Relaxed point defects in Si3N4 (P63/m)

Each is one defect in a periodic cell, named by the atoms that it adds and removes. Nearby atoms may have rearranged, and its site needn't be the most stable one. Unless it was free, the lattice is the bulk crystal's, which may come from another functional.

One interstitial H atom (HN96Si72, charge +1), loosely relaxed in r2SCAN:
169
Lattice="0 13.1734 0 11.4085 6.5867 0 -3.8028 6.5867 -11.6226" pbc="T T T"
N 7.605 17.566 -11.029
N -2.419 8.547 -10.893
N 1.014 11.002 -10.895
N 3.803 10.979 -10.896
Si -2.129 11.703 -10.882
Si 5.394 11.653 -10.895
Si 2.423 12.02 -10.895
N -2.388 13.393 -10.893
N 5.218 13.382 -10.895
N 1.372 15.143 -10.896
Si 7.396 15.754 -10.881
Si -0.209 15.851 -10.895
N -2.784 17.589 -10.896
N 0 17.566 -10.894
N 4.807 17.583 -10.893
Si 1.589 18.242 -10.894
Si -1.38 18.604 -10.894
Si 6.142 18.653 -10.881
N 1.413 19.965 -10.896
N 5.177 21.725 -10.895
Si 3.592 22.437 -10.895
N -1.408 6.379 -9.441
Si -1.58 8.098 -9.432
N 0.005 8.778 -9.444
N 2.786 8.764 -9.442
Si 0.223 10.488 -9.44
N -1.373 11.199 -9.437
N 6.23 11.205 -9.443
N 2.393 12.967 -9.443
Si -2.419 14.344 -9.432
Si 5.168 14.324 -9.44
Si 2.203 14.689 -9.443
N -1.016 15.353 -9.441
N 3.795 15.369 -9.444
N 6.582 15.351 -9.436
Si 3.999 17.081 -9.432
N 2.425 17.792 -9.441
N 6.199 19.559 -9.436
Si 1.39 20.911 -9.443
Si 6.018 21.297 -9.439
N 7.609 21.963 -9.444
Si 7.816 23.682 -9.443
N 7.606 17.566 -8.054
Si -1.382 5.429 -7.988
N -2.424 8.555 -7.988
Si 3.593 9.263 -7.989
N 1.015 11 -7.99
N 3.803 10.979 -7.991
Si -2.211 11.665 -7.984
Si 5.394 11.655 -7.989
Si 2.422 12.019 -7.989
N -2.393 13.385 -7.988
N 5.215 13.382 -7.99
N 1.374 15.143 -7.989
Si -0.207 15.85 -7.988
Si 7.404 15.844 -7.984
N 0 17.565 -7.981
N 4.817 17.583 -7.988
Si 1.589 18.244 -7.988
Si 6.216 18.601 -7.984
N 1.411 19.967 -7.99
N 5.178 21.728 -7.99
N 8.624 24.173 -7.99
N -1.408 6.379 -6.536
Si 1.384 7.745 -6.539
Si -1.587 8.104 -6.532
N 0.001 8.784 -6.538
N 2.785 8.764 -6.537
Si 0.208 10.5 -6.537
Si 7.813 10.501 -6.539
N -1.382 11.203 -6.539
N 6.23 11.204 -6.538
N 2.394 12.968 -6.538
Si 5.186 14.332 -6.537
Si 2.212 14.691 -6.539
N -1.017 15.353 -6.535
N 3.803 15.369 -6.538
N 6.59 15.357 -6.539
Si 4.008 17.084 -6.532
N 2.425 17.791 -6.536
N 6.201 19.55 -6.539
Si 8.988 20.922 -6.532
Si 6.015 21.278 -6.536
N 7.605 21.957 -6.538
N 0 4.392 -5.055
Si 1.591 5.074 -5.087
Si -1.385 5.429 -5.087
N 1.409 6.796 -5.084
N 5.178 8.554 -5.087
Si 3.595 9.263 -5.086
N 1.015 11 -5.087
N 3.803 10.979 -5.085
N 8.623 10.997 -5.085
Si 5.393 11.656 -5.086
Si 2.421 12.017 -5.086
N 5.215 13.382 -5.087
N 1.377 15.144 -5.084
N 8.981 15.142 -5.083
Si -0.205 15.847 -5.087
Si 7.397 15.848 -5.083
N 4.819 17.586 -5.083
N 7.606 17.566 -5.099
Si 9.197 18.244 -5.083
Si 6.223 18.605 -5.083
N 9.018 19.969 -5.083
N -1.02 2.179 -3.633
N 2.427 4.615 -3.633
N 6.198 6.38 -3.631
Si 1.383 7.751 -3.638
Si 6.01 8.104 -3.632
N 0.001 8.787 -3.631
N 2.786 8.764 -3.633
N 7.602 8.782 -3.631
Si 0.21 10.505 -3.633
Si 7.809 10.497 -3.638
N 6.23 11.205 -3.633
N 2.393 12.967 -3.633
N 10.002 12.969 -3.633
Si 5.19 14.327 -3.633
Si 2.218 14.689 -3.638
Si 9.82 14.7 -3.632
N 3.806 15.366 -3.631
N 6.588 15.353 -3.631
Si 4.018 17.08 -3.632
N 10.031 17.79 -3.631
Si 8.98 20.916 -3.632
Si -0.206 2.642 -2.191
Si 1.619 5.089 -2.192
Si 6.225 5.433 -2.179
N 1.409 6.8 -2.178
N 5.176 8.556 -2.18
Si 3.595 9.264 -2.182
N 1.018 11.001 -2.18
N 3.803 10.979 -2.179
N 8.62 10.995 -2.178
Si 5.393 11.656 -2.182
Si 2.422 12.017 -2.182
Si 9.996 12.032 -2.191
N 5.215 13.38 -2.179
N 1.381 15.142 -2.178
N 8.98 15.142 -2.178
Si 7.395 15.85 -2.179
N 4.819 17.587 -2.179
N 7.606 17.565 -2.181
Si 9.197 18.241 -2.179
N 9.017 19.968 -2.178
N 0 4.392 -2.1
Si 4.025 3.905 -0.728
N 2.434 4.627 -0.725
N 6.198 6.381 -0.726
Si 8.975 7.737 -0.727
Si 1.384 7.76 -0.73
Si 6.006 8.103 -0.726
N 0.001 8.788 -0.725
N 2.787 8.765 -0.726
N 7.601 8.781 -0.725
N 10.396 8.753 -0.725
Si 0.211 10.509 -0.726
Si 7.8 10.494 -0.73
N 6.228 11.206 -0.726
N 2.393 12.965 -0.726
N 9.988 12.969 -0.725
Si 5.192 14.325 -0.726
Si 2.224 14.683 -0.73
Si 9.818 14.708 -0.727
N 3.807 15.367 -0.725
N 6.588 15.352 -0.725
N 10.032 17.791 -0.725
H -0.001 4.393 -0.498

One interstitial H atom (HN96Si72, charge -1), relaxed in r2SCAN:
169
Lattice="0 13.1734 0 11.4085 6.5867 0 -3.8028 6.5867 -11.6226" pbc="T T T"
N 7.591 17.622 -10.968
N -2.405 8.449 -10.935
N 1.012 10.986 -10.896
N 3.791 10.967 -10.894
Si -2.226 11.68 -10.897
Si 5.38 11.651 -10.896
Si 2.41 12.009 -10.897
N -2.389 13.406 -10.894
N 5.157 13.358 -10.899
N 1.357 15.124 -10.901
Si -0.214 15.845 -10.897
N -2.787 17.589 -10.896
N 0.007 17.555 -10.901
N 4.802 17.599 -10.892
Si 1.594 18.239 -10.899
Si -1.372 18.596 -10.897
Si 6.209 18.616 -10.901
N 1.415 19.966 -10.902
N 5.177 21.738 -10.897
Si 3.588 22.427 -10.902
Si 7.474 15.874 -10.728
N -1.378 6.359 -9.441
Si -1.594 8.087 -9.442
N -0.002 8.784 -9.443
N 2.787 8.75 -9.447
Si 0.193 10.5 -9.442
N -1.375 11.241 -9.439
N 6.222 11.203 -9.442
N 2.369 12.955 -9.442
Si -2.422 14.343 -9.438
Si 5.1 14.296 -9.441
Si 2.174 14.68 -9.44
N 6.443 15.31 -9.441
N -1.019 15.361 -9.436
N 3.744 15.364 -9.441
H 8.289 16.329 -9.441
Si 4.005 17.076 -9.442
N 2.418 17.789 -9.442
N 6.18 19.566 -9.44
Si 1.375 20.916 -9.446
Si 6.01 21.284 -9.442
N 7.601 21.964 -9.442
Si 7.81 23.681 -9.442
Si 7.473 15.874 -8.153
Si -1.372 5.422 -7.985
Si 3.589 9.254 -7.993
N 1.011 10.985 -7.987
N 3.79 10.967 -7.992
Si -2.226 11.679 -7.98
Si 5.379 11.65 -7.99
Si 2.409 12.008 -7.988
N -2.386 13.406 -7.981
N 5.156 13.358 -7.983
N 1.358 15.123 -7.979
Si -0.214 15.845 -7.974
N 0.007 17.554 -7.98
N 4.802 17.6 -7.991
Si 1.594 18.238 -7.987
Si 6.21 18.615 -7.981
N 1.414 19.965 -7.99
N 5.178 21.739 -7.987
N 8.622 24.175 -7.988
N -2.405 8.45 -7.949
N 7.591 17.621 -7.913
Si 5.227 14.349 -6.56
N 6.62 15.362 -6.601
N -1.373 6.344 -6.516
Si 1.384 7.737 -6.534
Si -1.582 8.062 -6.517
N 0.003 8.771 -6.523
N 2.789 8.755 -6.535
Si 0.201 10.489 -6.535
Si 7.814 10.502 -6.535
N -1.372 11.215 -6.533
N 6.228 11.204 -6.541
N 2.381 12.959 -6.538
Si 2.222 14.686 -6.536
N -1.021 15.355 -6.516
N 3.812 15.366 -6.541
Si 4.016 17.082 -6.539
N 2.426 17.784 -6.532
N 6.167 19.569 -6.525
Si 8.985 20.926 -6.523
Si 6.007 21.286 -6.53
N 7.6 21.96 -6.531
N 0.012 4.375 -5.067
Si 1.596 5.06 -5.077
Si -1.368 5.41 -5.07
N 1.417 6.786 -5.08
N 5.179 8.566 -5.075
Si 3.595 9.263 -5.083
N 1.018 10.987 -5.082
N 3.803 10.979 -5.089
N 8.626 10.993 -5.08
Si 5.395 11.663 -5.09
Si 2.417 12.013 -5.089
N 5.227 13.385 -5.098
N 1.383 15.13 -5.083
N 8.985 15.134 -5.082
Si -0.201 15.836 -5.06
Si 7.396 15.842 -5.137
N 4.82 17.585 -5.084
N 7.607 17.565 -5.069
Si 9.193 18.242 -5.08
Si 6.226 18.602 -5.084
N 9.014 19.97 -5.073
N 6.593 15.354 -3.655
N -1.009 2.172 -3.605
N 2.434 4.616 -3.624
N 6.191 6.379 -3.629
Si 1.382 7.739 -3.63
Si 6.018 8.103 -3.628
N -0.002 8.776 -3.628
N 2.787 8.757 -3.631
N 7.608 8.781 -3.627
Si 0.207 10.493 -3.63
Si 7.818 10.496 -3.628
N 6.235 11.204 -3.639
N 2.398 12.957 -3.636
N 10.002 12.961 -3.627
Si 5.196 14.331 -3.647
Si 2.216 14.684 -3.629
Si 9.812 14.686 -3.633
N 3.807 15.363 -3.636
Si 4.016 17.08 -3.632
N 10.037 17.796 -3.627
Si 8.996 20.918 -3.615
N 0.002 4.388 -2.185
Si 1.588 5.064 -2.173
Si 6.22 5.429 -2.177
N 1.408 6.793 -2.175
N 5.183 8.547 -2.173
Si 3.601 9.251 -2.18
N 1.019 10.992 -2.18
N 3.813 10.963 -2.195
N 8.622 10.999 -2.176
Si 5.4 11.651 -2.186
Si 2.432 11.997 -2.19
Si 10.031 12.014 -2.171
N 5.225 13.376 -2.192
N 1.382 15.13 -2.183
N 8.979 15.153 -2.187
Si 7.395 15.854 -2.198
N 4.823 17.576 -2.178
N 7.606 17.57 -2.175
Si 9.197 18.251 -2.174
N 9.028 19.974 -2.163
Si -0.208 2.664 -2.124
Si 4.004 3.903 -0.726
N 2.43 4.626 -0.721
N 6.183 6.374 -0.724
Si 1.377 7.752 -0.728
Si 9.03 7.761 -0.701
Si 6.026 8.1 -0.721
N -0.008 8.787 -0.728
N 2.779 8.77 -0.731
N 7.616 8.779 -0.719
N 10.426 8.773 -0.66
Si 0.206 10.502 -0.725
Si 7.818 10.495 -0.721
N 6.228 11.197 -0.732
N 2.43 12.931 -0.744
N 9.969 12.983 -0.733
Si 5.189 14.326 -0.737
Si 2.222 14.649 -0.746
Si 9.806 14.7 -0.732
N 6.592 15.345 -0.739
N 3.806 15.359 -0.74
N 10.031 17.792 -0.722

One interstitial Mg atom (MgN96Si72, charge +2), relaxed in r2SCAN:
169
Lattice="0 13.1734 0 11.4085 6.5867 0 -3.8028 6.5867 -11.6226" pbc="T T T"
N -2.432 8.549 -10.894
N 1.015 10.999 -10.906
N 3.802 10.974 -10.901
Si -2.215 11.656 -10.897
Si 5.387 11.653 -10.878
Si 2.421 12.014 -10.897
N -2.39 13.382 -10.906
N 5.221 13.38 -10.894
N 1.376 15.139 -10.906
Si -0.206 15.85 -10.897
Si 7.399 15.855 -10.878
N -2.789 17.591 -10.894
N 0.004 17.566 -10.901
N 4.824 17.577 -10.898
N 7.602 17.567 -10.901
Si 1.597 18.243 -10.894
Si -1.377 18.598 -10.878
Si 6.219 18.608 -10.894
N 1.401 19.967 -10.898
N 5.183 21.736 -10.898
Si 3.593 22.429 -10.894
Si 0.208 10.5 -9.451
Si -2.419 14.33 -9.451
Si 2.211 14.69 -9.451
N -1.41 6.378 -9.437
Si -1.589 8.103 -9.435
N 0 8.783 -9.448
N 2.785 8.762 -9.444
N -1.378 11.202 -9.448
N 6.229 11.205 -9.437
N 2.396 12.965 -9.448
Si 5.185 14.332 -9.435
N 6.59 15.35 -9.437
N -1.017 15.353 -9.448
N 3.802 15.368 -9.448
Si 4.012 17.086 -9.442
N 2.428 17.79 -9.444
N 6.196 19.554 -9.444
Si 1.382 20.916 -9.441
Si 6.014 21.278 -9.441
N 7.607 21.955 -9.448
Si 7.812 23.671 -9.435
Si -1.384 5.43 -7.982
N -2.424 8.558 -7.985
Si 3.593 9.261 -7.992
N 1.016 10.997 -7.997
N 3.803 10.979 -7.985
Si -2.214 11.657 -7.999
Si 5.394 11.657 -7.983
Si 2.42 12.014 -7.999
N -2.392 13.382 -7.997
N 5.209 13.382 -7.985
N 1.377 15.141 -7.997
Si -0.206 15.849 -7.999
Si 7.398 15.847 -7.982
N -0.001 17.564 -7.985
N 4.821 17.584 -7.99
N 7.607 17.563 -7.985
Si 1.592 18.241 -7.992
Si 6.224 18.604 -7.992
N 1.41 19.966 -7.989
N 5.178 21.73 -7.989
N 8.623 24.167 -7.985
Si 0.207 10.491 -6.555
Si 2.219 14.694 -6.555
Si 8.983 20.922 -6.555
N -1.413 6.378 -6.528
Si 1.387 7.739 -6.54
Si -1.588 8.103 -6.536
N 0.004 8.779 -6.532
N 2.781 8.77 -6.536
Si 7.812 10.497 -6.537
N -1.371 11.211 -6.539
N 6.23 11.207 -6.528
N 2.384 12.967 -6.539
Si 5.185 14.333 -6.537
N -1.014 15.342 -6.539
N 6.591 15.347 -6.528
N 3.803 15.373 -6.532
Si 4.013 17.091 -6.54
N 2.423 17.783 -6.536
N 6.205 19.553 -6.536
Si 6.009 21.277 -6.539
N 7.602 21.954 -6.532
N -0.008 4.381 -5.066
Si 1.589 5.061 -5.088
Si -1.388 5.429 -5.082
N 1.413 6.784 -5.083
N 5.169 8.558 -5.083
Si 3.588 9.267 -5.088
N 1.012 10.997 -5.088
N 3.798 10.99 -5.066
N 8.632 10.978 -5.08
Si 5.395 11.661 -5.082
Si 2.418 12.011 -5.104
N 5.192 13.382 -5.08
N 1.378 15.137 -5.087
N 8.993 15.159 -5.08
Si -0.203 15.849 -5.104
Si 7.401 15.844 -5.082
N 4.827 17.591 -5.084
N 7.619 17.563 -5.066
Si 9.193 18.247 -5.104
Si 6.231 18.606 -5.088
N 9.019 19.972 -5.088
Si 0.23 10.44 -3.654
Si 2.253 14.739 -3.653
Si 8.926 20.928 -3.654
N 2.419 4.592 -3.632
N 6.222 6.386 -3.632
Si 1.391 7.727 -3.635
Si 5.997 8.105 -3.635
N -0.003 8.762 -3.622
N 2.767 8.782 -3.632
N 7.59 8.795 -3.622
Si 7.812 10.516 -3.63
N 6.236 11.214 -3.63
N 2.261 12.977 -3.62
N 9.987 12.967 -3.63
Si 5.201 14.323 -3.63
Si 9.804 14.681 -3.63
N -0.96 15.229 -3.62
N 6.594 15.339 -3.63
N 3.822 15.376 -3.622
Si 4.022 17.101 -3.635
N 10.108 17.9 -3.62
Mg -0.001 13.173 -2.91
Si -0.23 2.733 -2.157
N 0.003 4.411 -2.189
Si 1.605 5.079 -2.181
Si 6.208 5.437 -2.181
N 1.422 6.793 -2.181
N 5.172 8.546 -2.181
Si 3.596 9.245 -2.181
N 3.819 10.966 -2.189
N 8.641 10.978 -2.179
N 0.961 11.116 -2.191
Si 5.412 11.655 -2.176
Si 2.482 12.006 -2.157
Si 10.017 12.033 -2.176
N 5.187 13.375 -2.179
N 1.301 15.034 -2.191
N 8.99 15.168 -2.179
Si 7.387 15.832 -2.176
N 4.815 17.595 -2.181
N 7.588 17.557 -2.189
Si 9.157 18.194 -2.157
N 9.147 19.956 -2.191
Si 4.008 3.916 -0.729
N 2.415 4.601 -0.731
N 6.217 6.378 -0.731
Si 1.388 7.745 -0.729
Si 8.991 7.748 -0.706
Si 6.013 8.099 -0.729
N 0.008 8.792 -0.745
N 2.777 8.781 -0.731
N 7.611 8.77 -0.745
N 10.397 8.762 -0.723
Si 0.203 10.498 -0.706
Si 7.82 10.493 -0.723
N 6.239 11.202 -0.728
N 2.39 12.962 -0.723
N 9.996 12.976 -0.728
Si 5.177 14.328 -0.723
Si 2.215 14.686 -0.706
Si 9.82 14.699 -0.723
N 6.582 15.342 -0.727
N 3.79 15.371 -0.745
N 10.03 17.796 -0.723

One interstitial Mg atom (MgN96Si72, charge +1, atomic moments summing to 0.4 μB), relaxed in r2SCAN:
169
Lattice="0 13.1734 0 11.4085 6.5867 0 -3.8028 6.5867 -11.6226" pbc="T T T"
N -2.431 8.551 -10.901
N 1.017 10.997 -10.898
N 3.803 10.977 -10.899
Si -2.213 11.656 -10.893
Si 5.392 11.653 -10.891
Si 2.42 12.016 -10.893
N -2.393 13.38 -10.898
N 5.219 13.38 -10.901
N 1.376 15.143 -10.898
Si -0.208 15.848 -10.893
Si 7.396 15.85 -10.89
N -2.788 17.59 -10.901
N 0.001 17.565 -10.898
N 4.823 17.581 -10.895
N 7.605 17.565 -10.899
Si 1.594 18.242 -10.894
Si -1.38 18.604 -10.89
Si 6.222 18.606 -10.894
N 1.406 19.966 -10.895
N 5.18 21.733 -10.895
Si 3.593 22.432 -10.894
N -1.411 6.379 -9.443
Si -1.591 8.104 -9.443
N -0.001 8.783 -9.446
N 2.784 8.763 -9.443
Si 0.208 10.499 -9.445
N -1.377 11.203 -9.442
N 6.23 11.206 -9.443
N 2.395 12.966 -9.442
Si -2.42 14.33 -9.445
Si 5.186 14.33 -9.443
Si 2.212 14.691 -9.445
N 6.59 15.349 -9.442
N -1.018 15.351 -9.442
N 3.803 15.368 -9.446
Si 4.012 17.085 -9.442
N 2.428 17.789 -9.443
N 6.197 19.554 -9.443
Si 1.382 20.916 -9.442
Si 6.014 21.279 -9.442
N 7.607 21.956 -9.446
Si 7.814 23.673 -9.443
Si -1.383 5.43 -7.989
N -2.426 8.557 -7.992
Si 3.593 9.262 -7.991
N 1.016 10.998 -7.991
N 3.802 10.98 -7.987
Si -2.212 11.656 -7.991
Si 5.394 11.656 -7.989
Si 2.42 12.017 -7.99
N -2.392 13.381 -7.991
N 5.211 13.381 -7.992
N 1.376 15.141 -7.991
Si -0.208 15.847 -7.99
Si 7.397 15.848 -7.989
N -0.001 17.563 -7.987
N 4.822 17.584 -7.99
N 7.607 17.564 -7.987
Si 1.591 18.241 -7.992
Si 6.224 18.604 -7.992
N 1.409 19.966 -7.99
N 5.178 21.731 -7.99
N 8.623 24.169 -7.992
N -1.41 6.38 -6.536
Si 1.384 7.741 -6.54
Si -1.59 8.104 -6.541
N 0.001 8.782 -6.535
N 2.782 8.766 -6.538
Si 0.21 10.496 -6.543
Si 7.813 10.498 -6.541
N -1.372 11.21 -6.532
N 6.23 11.204 -6.536
N 2.386 12.967 -6.532
Si 5.185 14.331 -6.541
Si 2.213 14.694 -6.543
N -1.015 15.343 -6.532
N 6.588 15.35 -6.536
N 3.803 15.37 -6.535
Si 4.013 17.088 -6.54
N 2.426 17.787 -6.538
N 6.2 19.554 -6.539
Si 8.985 20.917 -6.543
Si 6.012 21.278 -6.54
N 7.605 21.955 -6.535
N -0.003 4.389 -5.075
Si 1.592 5.064 -5.088
Si -1.386 5.43 -5.086
N 1.414 6.787 -5.087
N 5.17 8.556 -5.087
Si 3.589 9.262 -5.088
N 1.023 10.987 -5.079
N 3.802 10.981 -5.075
N 8.625 10.992 -5.087
Si 5.396 11.658 -5.086
Si 2.426 12.016 -5.088
N 5.207 13.381 -5.087
N 8.985 15.147 -5.087
N 1.382 15.153 -5.079
Si 7.398 15.845 -5.086
Si -0.211 15.853 -5.088
N 4.824 17.591 -5.087
N 7.609 17.563 -5.075
Si 9.193 18.238 -5.088
Si 6.227 18.608 -5.088
N 9.004 19.967 -5.079
N -1.023 2.159 -3.615
N 2.427 4.611 -3.632
N 6.201 6.384 -3.633
Si 1.392 7.726 -3.634
Si 5.995 8.105 -3.634
N -0.003 8.75 -3.631
N 2.78 8.766 -3.632
N 7.58 8.801 -3.631
Si 0.226 10.435 -3.647
Si 7.813 10.516 -3.634
N 6.235 11.217 -3.634
N 2.382 12.98 -3.615
N 9.985 12.965 -3.634
Si 5.201 14.322 -3.634
Si 2.258 14.738 -3.646
Si 9.803 14.682 -3.634
N 6.596 15.338 -3.634
N 3.832 15.382 -3.631
Si 4.022 17.103 -3.634
N 10.05 17.794 -3.616
Si 8.924 20.934 -3.647
Mg -0.001 13.173 -2.907
Si -0.225 2.737 -2.164
N 0.003 4.422 -2.181
Si 1.605 5.078 -2.177
Si 6.208 5.438 -2.177
N 1.423 6.795 -2.177
N 5.173 8.544 -2.177
Si 3.595 9.245 -2.177
N 1.024 11.012 -2.196
N 3.828 10.96 -2.181
N 8.628 10.994 -2.178
Si 5.413 11.656 -2.177
Si 2.483 12 -2.164
Si 10.016 12.034 -2.177
N 5.207 13.377 -2.178
N 1.36 15.142 -2.195
N 8.981 15.149 -2.178
Si 7.387 15.831 -2.177
N 4.813 17.595 -2.177
N 7.578 17.552 -2.181
Si 9.151 18.196 -2.164
N 9.024 19.954 -2.196
Si 4.01 3.915 -0.725
N 2.424 4.613 -0.724
N 6.202 6.38 -0.724
Si 1.386 7.743 -0.725
Si 8.983 7.744 -0.723
Si 6.013 8.102 -0.725
N 0.003 8.784 -0.736
N 2.783 8.768 -0.724
N 7.606 8.779 -0.736
N 10.385 8.774 -0.731
Si 0.211 10.494 -0.723
Si 7.819 10.498 -0.723
N 6.238 11.204 -0.724
N 2.405 12.966 -0.731
N 9.995 12.973 -0.724
Si 5.182 14.326 -0.723
Si 2.216 14.696 -0.722
Si 9.816 14.696 -0.723
N 6.584 15.343 -0.724
N 3.8 15.37 -0.736
N 10.026 17.78 -0.732

One interstitial Li atom (LiN96Si72, charge +1), relaxed in r2SCAN:
169
Lattice="0 13.1734 0 11.4085 6.5867 0 -3.8028 6.5867 -11.6226" pbc="T T T"
N -2.43 8.552 -10.896
N 1.016 10.998 -10.901
N 3.802 10.976 -10.898
Si -2.213 11.656 -10.896
Si 5.39 11.654 -10.887
Si 2.421 12.015 -10.896
N -2.391 13.381 -10.901
N 5.218 13.38 -10.896
N 1.376 15.141 -10.901
Si -0.207 15.849 -10.896
Si 7.398 15.852 -10.887
N -2.788 17.588 -10.896
N 0.002 17.565 -10.898
N 4.822 17.58 -10.897
N 7.604 17.566 -10.898
Si 1.594 18.243 -10.895
Si -1.38 18.601 -10.887
Si 6.221 18.606 -10.895
N 1.406 19.967 -10.897
N 5.18 21.733 -10.897
Si 3.593 22.432 -10.895
N -1.41 6.379 -9.44
Si -1.59 8.104 -9.439
N 0 8.783 -9.446
N 2.785 8.762 -9.443
Si 0.208 10.5 -9.447
N -1.377 11.204 -9.445
N 6.229 11.205 -9.44
N 2.394 12.966 -9.445
Si -2.42 14.33 -9.447
Si 5.185 14.331 -9.44
Si 2.211 14.691 -9.447
N 6.589 15.35 -9.44
N -1.017 15.351 -9.445
N 3.802 15.368 -9.446
Si 4.012 17.086 -9.443
N 2.428 17.791 -9.444
N 6.196 19.554 -9.444
Si 1.382 20.916 -9.442
Si 6.014 21.278 -9.442
N 7.606 21.955 -9.446
Si 7.813 23.672 -9.44
Si -1.383 5.43 -7.986
N -2.426 8.557 -7.988
Si 3.593 9.261 -7.991
N 1.016 10.997 -7.993
N 3.803 10.979 -7.987
Si -2.212 11.656 -7.994
Si 5.394 11.656 -7.987
Si 2.42 12.016 -7.994
N -2.393 13.381 -7.993
N 5.211 13.381 -7.988
N 1.376 15.142 -7.993
Si -0.208 15.848 -7.994
Si 7.398 15.847 -7.986
N -0.001 17.564 -7.987
N 4.821 17.585 -7.99
N 7.606 17.564 -7.987
Si 1.591 18.242 -7.991
Si 6.223 18.604 -7.991
N 1.41 19.966 -7.99
N 5.178 21.729 -7.99
N 8.623 24.169 -7.988
N -1.412 6.379 -6.533
Si 1.385 7.741 -6.539
Si -1.59 8.104 -6.537
N 0.002 8.781 -6.535
N 2.783 8.766 -6.536
Si 0.208 10.495 -6.546
Si 7.813 10.498 -6.538
N -1.373 11.209 -6.537
N 6.23 11.206 -6.533
N 2.388 12.967 -6.537
Si 5.185 14.332 -6.537
Si 2.216 14.693 -6.546
N -1.015 15.345 -6.537
N 6.59 15.348 -6.532
N 3.803 15.371 -6.535
Si 4.012 17.089 -6.539
N 2.425 17.787 -6.537
N 6.2 19.553 -6.537
Si 8.985 20.919 -6.546
Si 6.011 21.277 -6.539
N 7.603 21.955 -6.535
N -0.004 4.386 -5.075
Si 1.59 5.064 -5.087
Si -1.385 5.429 -5.083
N 1.411 6.789 -5.084
N 5.173 8.557 -5.084
Si 3.591 9.264 -5.086
N 1.015 10.996 -5.086
N 3.8 10.984 -5.075
N 8.627 10.988 -5.082
Si 5.394 11.658 -5.084
Si 2.418 12.015 -5.093
N 5.202 13.382 -5.082
N 1.378 15.141 -5.086
N 8.988 15.151 -5.082
Si -0.206 15.847 -5.093
Si 7.399 15.846 -5.083
N 4.823 17.588 -5.084
N 7.612 17.564 -5.075
Si 9.196 18.245 -5.093
Si 6.227 18.605 -5.087
N 9.016 19.97 -5.086
N 2.423 4.605 -3.632
N 6.209 6.383 -3.632
Si 1.387 7.734 -3.634
Si 6.004 8.105 -3.634
N -0.002 8.77 -3.627
N 2.776 8.772 -3.632
N 7.596 8.79 -3.627
Si 0.219 10.466 -3.643
Si 7.812 10.509 -3.632
N 6.233 11.21 -3.631
N 2.324 12.972 -3.625
N 9.992 12.966 -3.631
Si 5.194 14.326 -3.631
Si 2.235 14.716 -3.642
Si 9.81 14.685 -3.631
N -0.987 15.286 -3.624
N 6.592 15.344 -3.631
N 3.814 15.373 -3.627
Si 4.017 17.094 -3.634
N 10.072 17.849 -3.625
Si 8.954 20.925 -3.643
Li -0.007 13.174 -2.914
Si -0.218 2.707 -2.168
N 0.001 4.403 -2.184
Si 1.598 5.075 -2.18
Si 6.214 5.434 -2.18
N 1.416 6.794 -2.18
N 5.175 8.55 -2.18
Si 3.596 9.252 -2.18
N 3.812 10.971 -2.184
N 8.632 10.988 -2.18
N 0.988 11.059 -2.186
Si 5.404 11.655 -2.178
Si 2.453 12.009 -2.168
Si 10.021 12.026 -2.178
N 5.2 13.378 -2.179
N 1.337 15.086 -2.186
N 8.985 15.155 -2.179
Si 7.392 15.839 -2.177
N 4.817 17.59 -2.18
N 7.595 17.56 -2.184
Si 9.173 18.217 -2.168
N 9.085 19.962 -2.186
Si 4.009 3.914 -0.728
N 2.421 4.609 -0.729
N 6.206 6.379 -0.729
Si 1.385 7.744 -0.728
Si 8.99 7.745 -0.718
Si 6.014 8.102 -0.728
N 0.004 8.788 -0.736
N 2.781 8.772 -0.729
N 7.608 8.776 -0.737
N 10.394 8.764 -0.725
Si 0.206 10.499 -0.718
Si 7.817 10.496 -0.725
N 6.235 11.203 -0.727
N 2.393 12.964 -0.725
N 9.997 12.971 -0.727
Si 5.181 14.329 -0.724
Si 2.213 14.689 -0.717
Si 9.818 14.696 -0.724
N 6.585 15.346 -0.727
N 3.796 15.37 -0.736
N 10.03 17.792 -0.725
